Relaxed surfaces of Lu2Ni2Zn (Immm)

Miller indices refer to the conventional cell with roughly a = 4.1 Å, b = 5.3 Å, c = 7.9 Å. A slab's termination, or an adsorbate's site, needn't be the most stable one. Unless it was free, the lattice is the bulk crystal's, which may come from another functional.

A (112) slab (8 Lu, 8 Ni and 4 Zn atoms), relaxed in RPBE:
20
Lattice="5.2902 0 0 -1.0881 6.748 0 0 0 24.0872" pbc="T T F"
Ni -0.269 5.772 7.92
Lu 3.61 3.378 8.017
Zn 0.855 1.495 8.156
Lu 2.431 6.575 8.495
Ni 0.983 3.909 8.825
Ni 2.505 1.884 10.099
Lu -0.115 6.041 10.523
Zn 2.528 4.339 10.765
Lu -0.151 2.584 11.008
Ni 3.685 0.082 11.319
Ni 4.058 4.678 12.769
Lu 2.604 2.176 13.079
Zn 5.215 0.421 13.322
Lu 1.479 5.467 13.564
Ni -0.052 2.876 13.988
Ni 1.469 0.851 15.262
Lu 4.224 4.933 15.592
Zn 1.598 3.265 15.931
Lu 4.133 1.382 16.07
Ni 1.634 5.736 16.167

A (112) slab with H added as an adsorbate (1 H, 16 Lu, 16 Ni and 8 Zn atoms), relaxed in RPBE with the first 20 atoms held:
41
Lattice="4.2021 6.748 0 -6.3784 6.748 0 0 0 24.0872" pbc="T T F"
Ni -0.269 5.772 6.67
Ni -1.357 12.52 6.67
Lu -1.68 3.378 6.767
Lu -2.768 10.126 6.767
Zn 0.855 1.495 6.906
Zn -0.233 8.243 6.906
Lu -2.859 6.575 7.245
Lu 2.431 6.575 7.245
Ni 0.983 3.909 7.575
Ni -0.105 10.657 7.575
Ni -3.874 8.632 8.849
Ni 1.416 8.632 8.849
Lu -5.405 6.041 9.273
Lu -0.115 6.041 9.273
Zn -2.762 4.339 9.515
Zn 2.528 4.339 9.515
Lu -0.151 2.584 9.758
Lu -1.239 9.332 9.758
Ni -2.693 6.83 10.069
Ni 2.597 6.83 10.069
Ni -1.225 4.659 11.517
Ni -2.315 11.41 11.531
Lu -3.773 8.915 11.817
Lu 1.52 8.91 11.836
Zn -0.083 0.399 12.085
Zn -1.168 7.157 12.059
Lu -3.809 5.448 12.317
Lu 1.481 5.453 12.324
Ni -0.051 2.857 12.719
Ni -1.129 9.617 12.736
Ni -4.886 7.592 13.983
Ni 0.366 7.573 13.984
Lu -1.032 4.932 14.344
Lu -2.145 11.697 14.402
Zn 1.579 3.259 14.65
Zn 0.523 9.989 14.681
Lu -2.235 8.128 14.803
Lu -1.146 1.347 14.86
Ni -3.643 5.724 14.914
Ni 1.693 5.739 14.995
H 3.039 6.118 15.924

A (112) slab with H added as an adsorbate (1 H, 16 Lu, 16 Ni and 8 Zn atoms), relaxed in RPBE with the first 20 atoms held:
41
Lattice="4.2021 6.748 0 -6.3784 6.748 0 0 0 24.0872" pbc="T T F"
Ni -0.269 5.772 6.67
Ni -1.357 12.52 6.67
Lu -1.68 3.378 6.767
Lu -2.768 10.126 6.767
Zn 0.855 1.495 6.906
Zn -0.233 8.243 6.906
Lu -2.859 6.575 7.245
Lu 2.431 6.575 7.245
Ni 0.983 3.909 7.575
Ni -0.105 10.657 7.575
Ni -3.874 8.632 8.849
Ni 1.416 8.632 8.849
Lu -5.405 6.041 9.273
Lu -0.115 6.041 9.273
Zn -2.762 4.339 9.515
Zn 2.528 4.339 9.515
Lu -0.151 2.584 9.758
Lu -1.239 9.332 9.758
Ni -2.693 6.83 10.069
Ni 2.597 6.83 10.069
Ni -1.236 4.684 11.523
Ni -2.304 11.425 11.517
Lu -3.766 8.915 11.842
Lu 1.504 8.914 11.818
Zn -0.069 0.41 12.084
Zn -1.161 7.172 12.072
Lu -3.827 5.454 12.322
Lu 1.495 5.452 12.312
Ni -0.076 2.872 12.711
Ni -1.115 9.639 12.68
Ni -4.893 7.596 14.016
Ni 0.402 7.605 13.993
Lu -1.065 4.964 14.343
Lu -2.13 11.585 14.493
Zn 1.545 3.264 14.63
Zn 0.564 10.033 14.652
Lu -1.139 1.367 14.805
Ni 1.618 5.736 14.899
Ni -3.619 5.778 14.909
Lu -2.181 8.238 14.874
H -1.894 10.025 15.953

A (112) slab with H added as an adsorbate (1 H, 16 Lu, 16 Ni and 8 Zn atoms), relaxed in RPBE with the first 20 atoms held:
41
Lattice="4.2021 6.748 0 -6.3784 6.748 0 0 0 24.0872" pbc="T T F"
Ni -0.269 5.772 6.67
Ni -1.357 12.52 6.67
Lu -1.68 3.378 6.767
Lu -2.768 10.126 6.767
Zn 0.855 1.495 6.906
Zn -0.233 8.243 6.906
Lu -2.859 6.575 7.245
Lu 2.431 6.575 7.245
Ni 0.983 3.909 7.575
Ni -0.105 10.657 7.575
Ni -3.874 8.632 8.849
Ni 1.416 8.632 8.849
Lu -5.405 6.041 9.273
Lu -0.115 6.041 9.273
Zn -2.762 4.339 9.515
Zn 2.528 4.339 9.515
Lu -0.151 2.584 9.758
Lu -1.239 9.332 9.758
Ni -2.693 6.83 10.069
Ni 2.597 6.83 10.069
Ni -1.221 4.663 11.524
Ni -2.323 11.427 11.524
Lu -3.789 8.924 11.824
Lu 1.524 8.921 11.83
Zn -0.064 0.422 12.079
Zn -1.165 7.168 12.071
Lu -3.807 5.461 12.307
Lu 1.479 5.474 12.31
Ni -1.145 9.628 12.732
Ni -0.039 2.863 12.76
Ni 0.367 7.633 14.015
Ni -4.972 7.641 14.098
Lu -1.07 4.934 14.344
Lu -2.163 11.701 14.339
Zn 1.607 3.308 14.681
Zn 0.51 10.049 14.67
Lu -2.253 8.141 14.809
Lu -1.181 1.381 14.851
Ni -3.712 5.771 14.943
Ni 1.604 5.761 14.905
H -5.154 6.68 15.455
